Relaxed structures: CdAl4As4S

In CdAl4As4S, one Al atom in 16 (site 3 of 4) was replaced by Zn or Ge. All runs used one cell of 40 atoms, in which the atoms and the lattice relaxed.

Zn substituting for Al (site 3 of 4) in CdAl4As4S (R3m), 1 in 16, spin-polarized, relaxed in r2SCAN:
{"group": "R3m", "cell": {"a": 8.038, "c": 49.887}, "sites": [["Al", "3a", 0, 0, 0.1993], ["Al", "3a", 0, 0, 0.4015], ["Al", "3a", 0, 0, 0.7997], ["Al", "9b", 0.0003, 0.5001, 0.8001], ["Al", "9b", 0.0019, 0.5009, 0.1989], ["Al", "9b", 0.1668, 0.3336, 0.7344], ["Al", "9b", 0.1669, 0.3338, 0.9317], ["As", "3a", 0, 0, 0.1499], ["As", "3a", 0, 0, 0.5487], ["As", "3a", 0, 0, 0.7503], ["As", "3a", 0, 0, 0.9481], ["As", "9b", 0, 0.5, 0.9485], ["As", "9b", 0.0006, 0.5003, 0.5489], ["As", "9b", 0.0006, 0.5003, 0.7506], ["As", "9b", 0.1671, 0.3342, 0.4828], ["Cd", "3a", 0, 0, 0], ["Cd", "9b", 0.0021, 0.5011, 0.0001], ["S", "3a", 0, 0, 0.3561], ["S", "9b", 0, 0.5, 0.3555], ["Zn", "3a", 0, 0, 0.5973]]}

Zn substituting for Al (site 3 of 4) in CdAl4As4S (R3m), 1 in 16, spin-polarized, relaxed in PBEsol:
{"group": "R3m", "cell": {"a": 8.024, "c": 49.696}, "sites": [["Al", "3a", 0, 0, 0.1995], ["Al", "3a", 0, 0, 0.4012], ["Al", "3a", 0, 0, 0.7995], ["Al", "9b", 0.0003, 0.5002, 0.8], ["Al", "9b", 0.0021, 0.501, 0.1991], ["Al", "9b", 0.1668, 0.3335, 0.734], ["Al", "9b", 0.1672, 0.3345, 0.9321], ["As", "3a", 0, 0, 0.1499], ["As", "3a", 0, 0, 0.5491], ["As", "3a", 0, 0, 0.75], ["As", "3a", 0, 0, 0.9485], ["As", "9b", 0.0007, 0.5004, 0.7503], ["As", "9b", 0.0007, 0.5004, 0.5491], ["As", "9b", 0.1671, 0.3342, 0.4828], ["As", "9b", 0.1677, 0.3354, 0.2821], ["Cd", "3a", 0, 0, 0.0003], ["Cd", "9b", 0.0023, 0.5011, 0.0003], ["S", "3a", 0, 0, 0.3556], ["S", "9b", 0.0002, 0.5001, 0.3549], ["Zn", "3a", 0, 0, 0.5977]]}

Ge substituting for Al (site 3 of 4) in CdAl4As4S (R3m), 1 in 16, spin-polarized, relaxed in r2SCAN:
{"group": "R3m", "cell": {"a": 8.075, "c": 49.689}, "sites": [["Al", "3a", 0, 0, 0.1993], ["Al", "3a", 0, 0, 0.4016], ["Al", "3a", 0, 0, 0.7999], ["Al", "9b", 0.0003, 0.5001, 0.8002], ["Al", "9b", 0.0011, 0.5006, 0.5984], ["Al", "9b", 0.1668, 0.3336, 0.7344], ["Al", "9b", 0.1674, 0.3349, 0.5325], ["As", "3a", 0, 0, 0.1497], ["As", "3a", 0, 0, 0.5478], ["As", "3a", 0, 0, 0.7502], ["As", "3a", 0, 0, 0.9478], ["As", "9b", 0.0006, 0.5003, 0.7505], ["As", "9b", 0.0083, 0.5041, 0.9483], ["As", "9b", 0.1667, 0.3334, 0.8821], ["As", "9b", 0.1669, 0.3337, 0.4828], ["Cd", "3a", 0, 0, 0.9998], ["Cd", "9b", 0.0013, 0.5007, 0.0003], ["Ge", "3a", 0, 0, 0.5988], ["S", "3a", 0, 0, 0.3559], ["S", "9b", 0.1669, 0.3337, 0.6886]]}

Ge substituting for Al (site 3 of 4) in CdAl4As4S (R3m), 1 in 16, spin-polarized, relaxed in PBEsol:
{"group": "R3m", "cell": {"a": 8.063, "c": 49.461}, "sites": [["Al", "3a", 0, 0, 0.0988], ["Al", "3a", 0, 0, 0.3007], ["Al", "3a", 0, 0, 0.7001], ["Al", "9b", 0, 0.5, 0.0991], ["Al", "9b", 0.0014, 0.5007, 0.3007], ["Al", "9b", 0.1668, 0.3336, 0.0333], ["Al", "9b", 0.1677, 0.3353, 0.2348], ["As", "3a", 0, 0, 0.3504], ["As", "3a", 0, 0, 0.5517], ["As", "3a", 0, 0, 0.75], ["As", "3a", 0, 0, 0.9516], ["As", "9b", 0.0003, 0.5001, 0.9512], ["As", "9b", 0.1667, 0.3334, 0.6838], ["As", "9b", 0.1669, 0.3338, 0.0831], ["As", "9b", 0.1703, 0.3405, 0.8848], ["Cd", "3a", 0, 0, 0.4998], ["Cd", "9b", 0.1671, 0.3342, 0.8327], ["Ge", "3a", 0, 0, 0.9008], ["S", "3a", 0, 0, 0.1448], ["S", "9b", 0.0002, 0.5001, 0.1452]]}
